Relaxed structures from a DFT study of an O vacancy near the interface of amorphous Hf0.5Zr0.5O2 on amorphous SiO2

They can include metastable forms and reference structures, such as a clean host or a free molecule. Learned potentials proposed many of the starting structures, and made any amorphous part.

A periodic cell (Hf20O149Si35Zr20), relaxed in HSE06:
224
Lattice="11 0 0 0 11 0 0 0 24.4819" pbc="T T T"
O 7.033 3.719 0.062
Hf 8.002 7.379 0.134
Si 7.99 2.408 0.19
Zr 3.277 10.776 0.275
O 0.743 8.708 0.472
O 1.169 3.3 0.569
O 7.032 1.292 0.943
Hf 4.298 7.6 0.938
O 9.291 2.837 1.096
Zr 10.592 4.684 1.161
O 6.211 8.015 1.214
O 1.564 0.273 1.311
Hf 10.776 10.316 1.268
O 9.026 8.764 1.377
O 8.677 5.904 1.526
Zr 7.269 10.135 1.489
O 3.957 0.902 1.917
O 3.408 9.287 1.929
O 9.064 0.18 1.991
Zr 2.203 2.135 2.103
O 0.628 5.919 2.317
O 4.199 3.387 2.544
O 3.416 6.715 2.521
Hf 5.657 1.971 2.749
O 0.205 9.117 2.95
O 0.211 1.607 3.016
O 7.376 3.034 3.007
O 5.845 10.832 2.952
Hf 9.259 1.933 3.117
O 9.802 4.172 3.238
Hf 7.871 5.006 3.231
Hf 1.655 7.664 3.297
O 7.537 9.152 3.292
Zr 9.336 8.291 3.401
O 1.651 3.581 3.455
Zr 3.708 10.489 3.555
Zr 3.95 5.054 3.717
O 5.943 5.509 3.672
O 2.54 1.046 3.973
O 8.336 6.684 4.349
O 8.204 0.625 4.379
Zr 0.369 5.037 4.365
O 10.931 7.157 4.455
O 2.72 8.804 4.553
O 5.328 1.718 4.68
O 2.182 6.026 4.666
Zr 6.702 10.115 4.873
Hf 1.115 2.04 5.023
O 9.986 2.383 5.22
O 4.705 10.169 5.242
O 9.252 9.107 5.308
O 3.86 3.915 5.404
O 7.622 4.449 5.451
O 6.167 8.188 5.504
O 0.278 0.219 5.674
Zr 6.521 6.247 5.722
O 4.474 6.318 5.659
O 1.238 3.919 5.875
O 10.157 5.348 6.044
Zr 9.201 0.416 6.12
Hf 4.127 8.387 6.21
Zr 9.809 7.355 6.252
Hf 4.437 2.218 6.406
Zr 9.047 3.679 6.602
O 2.415 1.66 6.671
Hf 2.722 5.181 6.664
O 7.311 10.69 6.723
O 8.064 6.773 7.134
O 8.369 1.882 7.215
O 0.421 8.088 7.234
Zr 0.879 10.13 7.194
O 2.811 9.722 7.378
O 3.107 7.04 7.51
O 4.88 0.57 7.585
O 5.893 2.899 7.668
O 9.858 10.368 7.79
O 3.405 3.712 8.016
O 5.083 8.727 7.964
O 0.045 3.031 8.149
O 1.189 5.548 8.093
O 5.794 5.764 8.199
Zr 6.761 0.992 8.292
O 8.841 4.295 8.513
Zr 1.841 2.237 8.596
O 0.972 0.398 8.736
Hf 1.647 7.436 8.885
Hf 7.752 6.013 9.019
Hf 4.03 10.345 9.02
Hf 5.097 4.008 9.334
Zr 10.829 4.628 9.358
Hf 4.895 7.372 9.431
O 3.36 1.276 9.601
O 9.68 6.428 9.626
O 6.066 10.447 9.643
O 8.422 1.112 9.713
O 3.174 8.51 9.716
O 0.398 8.905 9.756
Zr 10.134 10.78 9.788
O 6.929 7.588 9.895
O 3.798 5.786 10.024
O 5.96 2.204 10.141
O 6.897 4.593 10.261
O 1.392 3.557 10.413
O 1.093 6.269 10.568
Hf 7.963 2.865 10.692
O 9.067 9.277 10.756
O 9.82 3.679 11.006
O 10.868 0.948 11.137
O 3.989 3.638 11.108
Zr 10.415 7.669 11.082
Zr 7.062 9.373 11.075
O 5.106 8.318 11.361
O 3.913 10.58 11.367
Hf 4.197 1.662 11.497
Hf 2.599 5.08 11.548
Hf 0.28 2.63 12.009
O 7.323 10.921 12.223
Si 4.201 9.295 12.303
O 2.373 1.876 12.45
O 7.84 2.434 12.56
O 0.423 7.672 12.737
O 5.423 1.561 13.021
O 7.323 8.222 13.007
O 1.019 4.351 13.12
O 3.483 5.925 13.098
O 2.944 8.697 13.117
Si 6.985 1.186 13.16
Si 8.572 7.089 13.218
O 5.261 9.698 13.492
Si 1.846 1.404 13.944
O 0.319 1.877 13.865
O 7.807 5.869 14.043
O 1.965 10.834 14.096
Si 6.245 8.622 14.196
Si 0.07 7.555 14.307
O 9.675 4.162 14.448
Si 4.349 6.05 14.447
O 9.479 7.81 14.43
O 5.431 7.27 14.463
Si 2.323 9.337 14.482
Si 0.263 4.554 14.592
O 7.449 0.876 14.671
O 5.039 4.597 14.663
O 0.448 6.119 14.908
O 2.794 2.119 15.013
O 0.996 8.639 15.049
Si 8.384 4.857 15.167
O 7.097 9.337 15.368
O 3.41 9.309 15.672
O 7.223 3.867 15.755
O 3.542 6.337 15.841
Si 7.681 10.803 15.833
O 0.729 3.828 15.957
Si 5.617 3.909 16.014
O 4.986 2.445 16.322
O 9.223 10.882 16.348
Si 3.447 1.982 16.48
O 8.949 5.653 16.461
O 3.212 0.503 17.045
O 0.353 1.379 16.964
O 6.821 0.212 17.13
Si 0.945 2.888 17.244
Si 3.396 9.923 17.162
O 5.077 4.79 17.282
Si 4.29 6.215 17.281
Si 10.042 0.61 17.549
O 2.548 2.886 17.482
O 5.49 7.272 17.519
O 4.792 9.722 17.877
Si 8.938 5.723 18.061
O 2.36 9.106 18.093
Si 6.194 10.321 18.296
O 9.193 1.744 18.358
O 3.21 6.551 18.438
O 0.228 3.383 18.614
O 7.699 6.512 18.636
O 10.25 6.492 18.587
O 8.777 4.263 18.71
O 7.076 9.017 18.671
O 10.4 10.519 18.691
Si 6.493 7.508 18.762
Si 9.726 3.059 19.147
Si 2.613 7.895 19.149
O 6.01 0.241 19.588
O 1.238 7.517 19.827
Si 10.691 7.185 19.969
O 5.835 7.179 20.202
Si 9.919 10.172 20.199
O 9.916 8.566 20.326
O 3.582 8.413 20.355
O 8.447 10.734 20.548
Si 7.041 0.48 20.786
O 9.654 2.896 20.771
O 7.216 2.065 20.915
O 10.457 6.156 21.208
Si 4.666 7.587 21.23
O 10.938 10.892 21.244
Si 8.348 2.861 21.734
O 3.902 6.298 21.839
O 7.773 4.323 22.087
O 6.335 10.947 22.125
O 5.352 8.508 22.394
Si 0.44 0.34 22.703
O 1.005 1.877 22.703
O 1.016 7.533 22.674
O 5.181 4.241 22.785
Si 10.639 6.615 22.753
O 2.583 4.123 22.915
Si 3.859 5.157 23.002
O 1.735 10.294 23.047
Si 6.094 9.742 23.133
O 8.546 2.088 23.166
Si 6.674 4.639 23.242
O 9.395 7.474 23.251
Si 1.947 2.821 23.647
O 6.777 6.17 23.649
Si 1.586 8.689 23.609
O 10.763 5.397 23.828
O 10.434 0.037 23.898
O 7.463 9.353 23.913
O 3.158 8.618 24.002
O 3.056 1.822 24.285
O 3.92 5.927 24.415
O 5.229 10.308 24.398

A periodic cell (Hf20O149Si35Zr20, charge -1, net moment 1 μB), relaxed in HSE06:
224
Lattice="11 0 0 0 11 0 0 0 24.4819" pbc="T T T"
O 7.032 3.683 0.04
Si 8 2.381 0.181
Hf 8.033 7.363 0.155
Zr 3.28 10.765 0.278
O 0.767 8.666 0.486
O 1.19 3.273 0.559
O 7.057 1.259 0.936
Hf 4.313 7.59 0.934
O 9.308 2.801 1.074
Zr 10.592 4.672 1.147
O 6.228 7.997 1.212
O 1.549 0.271 1.287
Hf 10.772 10.277 1.258
O 8.689 5.81 1.437
O 9.037 8.736 1.396
Zr 7.289 10.109 1.506
O 3.95 0.893 1.913
O 3.425 9.279 1.913
O 9.092 0.153 2.025
Zr 2.203 2.126 2.112
O 0.654 5.889 2.282
O 4.199 3.367 2.53
O 3.421 6.702 2.499
Hf 5.667 1.963 2.752
O 0.223 1.634 3.026
O 7.378 3.044 2.959
O 0.256 9.176 2.977
O 5.84 10.837 2.952
Hf 9.264 1.945 3.115
O 9.805 4.169 3.215
Hf 7.876 5.018 3.185
Hf 1.658 7.65 3.269
O 7.524 9.166 3.305
O 1.686 3.585 3.456
Zr 9.386 8.433 3.548
O 5.932 5.514 3.592
Zr 3.707 10.477 3.556
Zr 3.946 5.04 3.698
O 2.54 1.036 3.977
O 8.303 6.701 4.32
O 8.175 0.687 4.378
Zr 0.377 5.041 4.351
O 10.982 7.142 4.412
O 2.749 8.784 4.526
O 5.344 1.737 4.686
O 2.207 6.013 4.654
Zr 6.708 10.153 4.883
Hf 1.115 2.051 5.025
O 9.982 2.403 5.22
O 4.697 10.197 5.25
O 3.879 3.926 5.406
O 7.582 4.439 5.383
O 9.152 9.285 5.406
O 6.163 8.229 5.498
O 4.497 6.332 5.643
Zr 6.542 6.281 5.636
O 0.274 0.238 5.67
O 1.252 3.923 5.874
O 10.136 5.308 5.993
Zr 9.192 0.443 6.127
Zr 9.768 7.365 6.168
Hf 4.137 8.4 6.203
Hf 4.444 2.231 6.412
Zr 8.993 3.71 6.565
Hf 2.729 5.192 6.65
O 2.42 1.668 6.675
O 7.276 10.745 6.745
O 7.996 6.708 7.103
O 8.359 1.911 7.233
O 0.42 8.142 7.195
Zr 0.876 10.153 7.192
O 2.811 9.736 7.363
O 3.109 7.049 7.501
O 4.866 0.592 7.6
O 5.887 2.918 7.69
O 9.869 10.449 7.82
O 3.4 3.729 8.024
O 5.075 8.743 7.97
O 1.17 5.57 8.07
O 0.06 3.024 8.185
Zr 6.76 1.014 8.303
O 5.741 5.767 8.278
O 8.852 4.322 8.49
Zr 1.85 2.245 8.598
O 1.016 0.391 8.77
Hf 1.621 7.461 8.839
Hf 7.734 6.017 9.001
Hf 4.011 10.361 9.014
Zr 10.822 4.648 9.346
Hf 5.083 4.028 9.357
Hf 4.88 7.387 9.433
O 3.373 1.304 9.621
O 8.412 1.118 9.736
O 9.64 6.422 9.682
O 3.15 8.526 9.706
O 6.051 10.46 9.652
O 0.378 8.914 9.761
Zr 10.149 10.789 9.803
O 6.921 7.608 9.888
O 3.776 5.807 10.053
O 5.95 2.218 10.178
O 6.909 4.59 10.266
O 1.392 3.589 10.434
O 1.078 6.289 10.542
Hf 7.96 2.868 10.709
O 9.065 9.293 10.772
O 9.815 3.691 11.009
O 3.979 3.661 11.142
Zr 10.409 7.669 11.082
Zr 7.058 9.385 11.056
O 10.866 0.967 11.16
O 5.094 8.334 11.37
O 3.902 10.6 11.384
Hf 4.203 1.682 11.506
Hf 2.582 5.11 11.545
Hf 0.279 2.657 12.007
O 7.295 10.916 12.243
Si 4.191 9.312 12.308
O 2.368 1.887 12.462
O 7.839 2.433 12.58
O 0.424 7.62 12.748
O 7.308 8.227 13.004
O 5.416 1.573 13.051
O 0.996 4.372 13.142
O 3.461 5.941 13.12
O 2.924 8.713 13.112
Si 6.975 1.188 13.172
Si 8.561 7.098 13.209
O 5.236 9.7 13.517
Si 1.829 1.411 13.944
O 0.31 1.909 13.876
O 7.797 5.871 14.033
O 1.914 10.838 14.099
Si 6.236 8.626 14.194
Si 0.056 7.54 14.313
O 9.467 7.813 14.429
O 9.66 4.165 14.492
Si 4.338 6.058 14.456
O 5.428 7.272 14.475
Si 2.294 9.344 14.474
Si 0.251 4.554 14.614
O 7.447 0.879 14.686
O 5.024 4.602 14.672
O 2.787 2.094 15.029
O 0.422 6.117 14.956
O 0.977 8.634 15.047
Si 8.364 4.876 15.174
O 7.094 9.335 15.368
O 3.381 9.322 15.666
O 7.212 3.875 15.761
Si 7.687 10.796 15.832
O 3.551 6.347 15.864
O 0.731 3.824 15.975
Si 5.607 3.904 16.015
O 4.991 2.433 16.316
O 9.234 10.868 16.338
Si 3.455 1.97 16.487
O 8.89 5.702 16.469
O 0.367 1.362 16.962
O 6.843 0.197 17.145
O 3.244 0.499 17.081
Si 0.955 2.873 17.248
Si 3.406 9.915 17.16
O 5.061 4.763 17.294
Si 4.31 6.207 17.294
Si 10.053 0.593 17.539
O 2.558 2.876 17.489
O 5.546 7.223 17.523
O 4.819 9.675 17.835
Si 8.944 5.722 18.068
O 2.376 9.112 18.108
O 9.202 1.727 18.345
Si 6.204 10.291 18.291
O 3.244 6.565 18.456
O 0.243 3.355 18.626
O 10.275 6.474 18.573
O 8.797 4.242 18.67
O 7.737 6.498 18.729
O 7.092 8.994 18.675
O 10.41 10.504 18.681
Si 6.516 7.485 18.786
Si 9.733 3.041 19.138
Si 2.629 7.901 19.164
O 5.999 0.201 19.589
O 1.248 7.511 19.821
Si 10.702 7.172 19.96
O 5.823 7.171 20.209
Si 9.925 10.158 20.19
O 9.921 8.552 20.308
O 3.585 8.423 20.377
O 8.45 10.72 20.526
Si 7.04 0.456 20.779
O 9.646 2.882 20.758
O 7.214 2.043 20.895
O 10.466 6.144 21.194
Si 4.665 7.581 21.247
O 10.942 10.878 21.234
Si 8.341 2.841 21.724
O 3.892 6.289 21.836
O 7.772 4.305 22.071
O 6.348 10.924 22.122
O 5.367 8.491 22.403
Si 0.439 0.315 22.703
O 1.003 1.852 22.7
Si 10.65 6.594 22.745
O 1.021 7.522 22.664
O 5.191 4.24 22.767
O 2.593 4.099 22.902
Si 3.863 5.142 22.999
O 1.73 10.267 23.044
O 8.546 2.064 23.147
Si 6.111 9.727 23.145
Si 6.684 4.631 23.239
O 9.408 7.454 23.245
Si 1.959 2.794 23.64
O 6.795 6.159 23.648
Si 1.597 8.663 23.613
O 10.791 5.366 23.796
O 7.48 9.342 23.915
O 10.422 10.998 23.882
O 3.17 8.597 23.989
O 3.081 1.792 24.241
O 3.929 5.912 24.408
O 5.232 10.293 24.393

A periodic cell (Hf40O299Si70Zr40, charge +2), relaxed in HSE06:
449
Lattice="11 11 0 -11 11 0 0 0 24.4819" pbc="T T T"
Hf -2.987 7.366 0.135
O -3.975 14.701 0.072
O 7.05 14.692 0.113
Hf -2.983 18.369 0.11
Si -3.023 13.385 0.199
Si 8.008 13.376 0.199
Zr -7.706 10.778 0.262
Zr 3.246 10.753 0.267
O 0.734 8.67 0.436
O 0.749 19.706 0.465
O 1.191 3.288 0.569
O 1.169 14.29 0.581
Hf -6.684 7.6 0.935
Hf 4.308 7.611 0.921
O 7.039 12.253 0.935
O -3.972 12.275 0.976
O -1.68 2.801 1.09
O -1.704 13.827 1.078
Zr -0.394 15.695 1.15
Zr -0.388 4.674 1.151
O -4.767 8.025 1.244
O 6.23 7.992 1.229
Hf -0.231 10.26 1.238
O -9.417 11.268 1.308
O 1.541 11.252 1.33
Hf -0.203 21.315 1.263
O -1.972 8.736 1.404
O -2.297 16.842 1.438
O -1.975 19.733 1.4
O -2.296 5.838 1.45
Zr -3.717 10.116 1.501
Zr 7.285 10.103 1.497
O -7.602 9.261 1.942
O 3.377 9.264 1.924
O -7.027 11.89 1.906
O 3.943 11.875 1.902
O -1.899 11.179 1.992
O 9.082 11.162 2.003
Zr -8.778 13.13 2.096
Zr 2.214 13.132 2.097
O 0.628 5.919 2.332
O 0.627 16.941 2.335
O 3.421 6.709 2.499
O 4.202 14.348 2.497
O -6.787 14.374 2.528
O 3.427 17.702 2.515
Hf 5.671 12.94 2.682
Hf -5.323 12.961 2.732
O 5.837 10.816 2.926
O 0.241 1.597 3.023
O 0.225 9.09 2.951
O -5.148 10.829 2.952
O 0.256 12.682 3.047
O -3.599 14.023 2.992
O 7.39 13.989 2.966
O 0.236 20.122 2.95
Hf -1.707 1.922 3.116
Hf -3.137 4.959 3.131
Hf -1.709 12.939 3.095
Hf -3.113 15.993 3.134
O -1.195 4.161 3.23
O -1.177 15.187 3.23
Hf 1.67 7.643 3.299
O -3.413 9.21 3.334
O 7.577 9.202 3.34
Hf 1.693 18.679 3.289
O 1.669 3.583 3.447
Zr -1.631 19.322 3.43
Zr -1.638 8.3 3.452
Zr 3.687 10.477 3.541
O 1.743 14.633 3.47
O -5.079 5.48 3.579
Zr -7.284 10.483 3.55
O -5.04 16.52 3.592
Zr 3.965 5.051 3.674
Zr 3.913 16.004 3.665
O -8.424 12.059 3.973
O 2.573 12.069 3.986
O -2.697 6.663 4.239
O -2.67 17.689 4.237
Zr 0.373 5.027 4.369
O -2.743 11.649 4.388
O 8.243 11.632 4.404
Zr 0.389 16.066 4.366
O -0.07 7.134 4.5
O -0.032 18.182 4.499
O -8.261 8.806 4.571
O 2.74 8.793 4.556
O 5.402 12.703 4.646
O 2.204 6.021 4.656
O -5.596 12.725 4.686
O 2.211 17.036 4.672
Zr -4.293 10.185 4.879
Zr 6.686 10.2 4.862
Hf 1.151 2.051 5.025
Hf 1.148 13.078 5.026
O -0.983 2.39 5.222
O -6.289 10.202 5.243
O 4.684 10.218 5.241
O -0.98 13.431 5.231
O 3.917 3.941 5.383
O -3.405 4.431 5.364
O -1.703 9.056 5.377
O 3.902 14.935 5.407
O -3.383 15.477 5.403
O -1.657 20.109 5.355
Zr -4.447 6.295 5.542
O -4.816 8.245 5.46
O 6.184 8.267 5.481
O 4.528 6.36 5.614
Zr -4.427 17.323 5.567
O -10.665 11.224 5.698
O 0.317 11.255 5.689
O 4.523 17.335 5.684
O 1.284 3.93 5.869
O 1.269 14.955 5.909
O -0.852 5.314 6.058
Zr 9.265 11.389 6.125
Zr -1.755 11.467 6.129
O -0.812 16.379 6.056
Hf -6.833 8.412 6.212
Hf 4.16 8.414 6.197
Zr -1.164 7.319 6.329
Hf 4.486 13.211 6.337
Zr -1.093 18.394 6.318
Hf -6.502 13.256 6.394
Zr -2.019 3.676 6.546
Zr -1.974 14.733 6.548
Hf 2.776 5.205 6.633
O -3.635 10.733 6.728
O 7.349 10.678 6.728
O -8.522 12.686 6.662
O 2.47 12.703 6.665
Hf 2.768 16.215 6.665
O -3.012 6.699 7.077
O -2.925 17.797 7.073
O 0.481 8.09 7.21
Zr -10.032 10.11 7.192
Zr 0.894 10.132 7.201
O -2.577 12.93 7.232
O 8.427 12.853 7.224
O -8.092 9.804 7.329
O 2.837 9.748 7.366
O 0.49 19.081 7.369
O 3.171 7.06 7.512
O 3.114 18.077 7.524
O -6.038 11.615 7.563
O 4.914 11.595 7.576
O 5.964 13.895 7.602
O -5.051 13.942 7.684
O 9.918 10.332 7.808
O -1.101 10.431 7.809
O 3.451 3.736 8.002
O -5.862 8.732 7.969
O 5.104 8.77 7.973
O 3.458 14.763 8.028
O 0.083 3.011 8.135
O 1.256 5.554 8.055
O 5.76 5.796 8.246
O 0.066 14.022 8.229
O 1.241 16.538 8.234
Zr -4.17 12.032 8.286
Zr 6.812 11.98 8.257
O -5.281 5.758 8.402
O -2.16 4.28 8.476
O -2.116 15.379 8.468
Zr 1.884 2.249 8.568
Zr 1.894 13.285 8.569
O -9.972 11.37 8.743
O 1.067 11.42 8.739
Hf 1.684 7.44 8.864
Hf -3.303 17.023 8.938
Hf -3.214 6.023 9.018
Hf -6.903 10.418 8.989
Hf 4.017 10.385 8.986
Hf 1.803 18.37 9.068
Zr -0.154 4.645 9.259
O -1.224 6.531 9.29
Hf 5.199 14.925 9.258
Hf -5.893 15.029 9.333
Hf -6.076 7.421 9.442
Hf 4.894 7.407 9.429
Zr -0.188 15.62 9.373
O -4.856 10.472 9.62
O 6.089 10.462 9.63
O -7.59 12.327 9.588
O 3.419 12.36 9.591
O -1.385 17.505 9.64
O 3.192 8.556 9.726
O -7.773 8.669 9.699
O 0.439 8.945 9.685
O -2.536 12.144 9.746
O 8.46 12.064 9.712
Zr -0.782 10.818 9.796
Zr 10.165 10.804 9.778
O -4.03 7.624 9.87
O 6.953 7.585 9.934
O 0.474 19.857 9.929
O 3.767 5.847 10.028
O 6.027 13.184 10.104
O 3.433 17.13 10.086
O -5.022 13.222 10.169
O -4.064 15.599 10.242
O -4.032 4.56 10.254
O 1.424 3.594 10.373
O 1.073 6.289 10.538
O 1.4 14.614 10.476
Hf -3.043 13.861 10.732
Hf 8.024 13.858 10.673
O -1.883 9.341 10.757
O 9.062 9.266 10.766
O 0.952 17.332 10.828
O -1.149 3.714 10.937
Zr -0.591 7.671 10.979
Zr -3.889 9.4 11.036
Zr 7.028 9.428 11.023
O -1.194 14.72 11.039
O 4.059 14.759 11.024
Zr -0.645 18.684 10.985
O -0.103 0.97 11.113
O -6.981 14.691 11.108
O -0.067 11.993 11.158
O 3.923 10.648 11.346
O -5.832 8.362 11.366
O 5.139 8.373 11.376
O -6.995 10.648 11.35
Hf 2.591 5.102 11.529
Hf -6.772 12.716 11.501
Hf 4.197 12.746 11.482
Hf 2.594 16.106 11.588
Hf 0.296 2.68 11.951
O -2.065 6.673 11.97
Hf 0.284 13.678 12.029
Si -6.78 9.336 12.252
Si 4.176 9.35 12.269
O -3.76 10.88 12.294
O 7.343 10.875 12.281
O -8.622 12.928 12.404
O 2.42 12.993 12.484
O 7.907 13.396 12.539
O -3.146 13.4 12.593
O 0.382 7.822 12.656
O -8.136 8.708 12.884
O 5.459 12.603 12.962
O -1.113 18.155 13.032
O 1.018 4.373 13.074
O 3.473 5.908 13.117
O -3.773 8.205 13.089
O 2.934 8.73 13.084
O -5.586 12.609 13.061
O 7.405 8.208 13.202
Si -4.039 12.183 13.204
Si 7.006 12.191 13.152
O 0.979 15.393 13.199
O 3.485 16.916 13.164
Si -2.622 7.067 13.409
O 5.229 9.749 13.476
O -5.879 9.691 13.581
O 0.299 1.898 13.801
Si -9.172 12.444 13.881
O 0.356 12.929 13.897
Si -2.545 18.238 13.947
O -9.03 10.866 13.983
Si 1.887 12.466 13.966
O 2.029 10.892 14.06
Si 0.065 7.61 14.213
Si 6.137 8.681 14.243
Si -8.795 9.329 14.232
O -3.284 5.864 14.251
Si -4.844 8.66 14.272
O -3.19 16.831 14.3
O 0.742 19.647 14.334
O -1.342 4.183 14.358
O 5.391 7.285 14.44
O -1.538 7.806 14.367
Si 0.248 4.59 14.534
Si 4.326 6.029 14.468
Si 2.31 9.378 14.452
O -1.352 15.088 14.529
Si 4.328 17.034 14.529
Si -0.246 18.451 14.539
O -5.645 7.307 14.605
O -3.572 11.899 14.717
O 7.377 11.912 14.696
Si 0.242 15.488 14.671
O -5.947 15.593 14.709
O 5.086 15.613 14.724
O 0.444 6.167 14.791
O 0.959 8.699 14.988
O -8.253 13.155 14.971
O 0.391 17.097 15.003
O 2.815 13.162 15.061
Si -2.585 4.777 15.234
O -1.679 18.851 15.193
Si -2.625 15.684 15.347
O -3.924 9.378 15.394
O 6.968 9.393 15.425
O -7.956 9.126 15.577
O 3.38 9.309 15.66
O -3.755 3.82 15.847
O 0.711 3.879 15.907
O 3.539 6.327 15.865
Si -3.266 10.821 15.857
Si 7.576 10.865 15.883
O -3.839 14.745 15.852
O 3.444 17.23 15.89
O 0.728 14.826 16.048
Si -5.462 14.84 16.07
Si 5.634 14.911 16.082
O -1.693 10.898 16.277
O 9.118 10.909 16.387
O -6.117 13.38 16.354
O 4.999 13.449 16.373
O -1.859 5.46 16.498
Si -7.672 12.93 16.458
Si 3.463 12.985 16.527
O -2.003 16.438 16.618
O 0.215 1.446 16.92
O -8.013 11.419 16.892
Si -7.674 9.858 17.001
O 0.404 12.361 17.014
O 3.237 11.492 17.053
Si 0.848 2.933 17.206
Si 3.373 9.907 17.163
O -3.982 11.225 17.236
O 6.716 11.263 17.177
Si 4.285 6.192 17.307
Si 0.968 13.868 17.329
O -5.993 15.73 17.328
O 5.076 15.798 17.339
O -6.133 9.87 17.375
Si 4.13 17.123 17.36
O 2.445 2.831 17.473
O 5.537 7.201 17.491
Si -0.945 11.608 17.539
O 2.573 13.88 17.544
Si 9.94 11.674 17.567
O -5.849 7.328 17.7
O 4.763 9.656 17.882
Si -2.131 5.724 18.058
O -8.501 9.021 18.093
O 2.322 9.109 18.089
O -3.494 6.509 18.201
Si -4.863 10.32 18.215
Si -2.022 16.686 18.206
Si 6.138 10.309 18.327
O -1.791 12.778 18.308
O 9.09 12.819 18.359
O 3.218 6.574 18.453
O 2.987 17.364 18.485
O 0.114 3.468 18.555
O -0.921 6.598 18.628
O 7.067 9.022 18.639
O -0.7 17.508 18.616
Si -4.629 7.453 18.748
O -4.109 8.975 18.696
O -0.652 10.508 18.689
O 10.343 10.595 18.704
O 0.246 14.353 18.698
O -3.262 17.535 18.673
Si 6.503 7.506 18.753
O -2.329 4.349 18.866
O -2.189 15.277 18.944
Si -1.355 3.116 19.169
Si 2.577 7.902 19.155
Si -1.258 14.01 19.222
Si 2.637 18.816 19.17
O -5.145 11.19 19.536
O 5.943 11.192 19.642
O 1.183 7.502 19.778
O 1.236 18.672 19.889
Si -0.364 7.215 19.996
Si -0.293 18.241 19.996
O 5.803 7.204 20.173
Si -1.151 10.19 20.199
Si 9.88 10.203 20.21
O -5.037 7.017 20.257
O -7.278 8.285 20.289
O -1.127 19.595 20.311
O 3.529 8.415 20.377
O -1.115 8.593 20.394
O -2.653 10.718 20.459
O 8.403 10.747 20.566
Si -4.076 11.433 20.72
O -1.371 2.884 20.785
Si 6.993 11.482 20.817
O -1.37 13.727 20.822
O -3.868 13.014 20.893
O 7.176 13.069 20.921
O -0.567 6.147 21.204
Si -6.243 7.474 21.24
Si 4.644 7.593 21.221
O -0.149 10.933 21.242
O -0.518 17.186 21.209
O -0.087 21.901 21.252
Si -2.68 2.849 21.747
Si -2.713 13.759 21.737
O 3.905 6.289 21.827
O 3.935 17.223 21.841
O -3.242 4.309 22.129
O -4.737 10.872 22.071
O -3.228 15.246 22.084
O 6.307 10.967 22.174
O -5.608 8.419 22.413
O 5.349 8.505 22.382
O 1.021 7.514 22.636
O 1.011 1.877 22.699
Si -0.349 6.59 22.748
Si -10.559 11.344 22.703
Si 0.402 11.338 22.694
O 0.978 12.869 22.711
O 1.057 18.524 22.678
O -5.814 15.233 22.782
Si -0.324 17.62 22.759
O 2.592 4.123 22.915
O 2.575 15.1 22.926
O 5.176 15.187 22.864
Si 3.87 5.155 22.995
O -9.263 10.294 23.038
O 1.699 10.282 23.017
Si 3.859 16.118 23.034
Si -4.9 9.695 23.126
Si 6.079 9.731 23.148
O -2.535 12.996 23.173
O 8.529 13.06 23.166
Si -4.315 15.612 23.235
Si -4.331 4.612 23.296
O -1.591 7.443 23.264
O -1.562 18.485 23.262
Si 1.961 2.816 23.639
Si 1.579 8.673 23.573
O -4.185 17.149 23.614
Si 1.603 19.692 23.609
O -4.245 6.146 23.7
Si 1.929 13.803 23.651
O -0.194 5.373 23.815
O -0.193 16.392 23.817
O -3.52 9.344 23.907
O 7.459 9.34 23.911
O -0.588 11.02 23.897
O 10.441 11.044 23.905
O -7.827 8.628 24.005
O 3.147 8.618 23.979
O -7.927 12.812 24.267
O 3.033 12.798 24.288
O 3.943 5.937 24.403
O -5.761 10.268 24.394
O 5.205 10.252 24.427
O 3.903 16.925 24.427
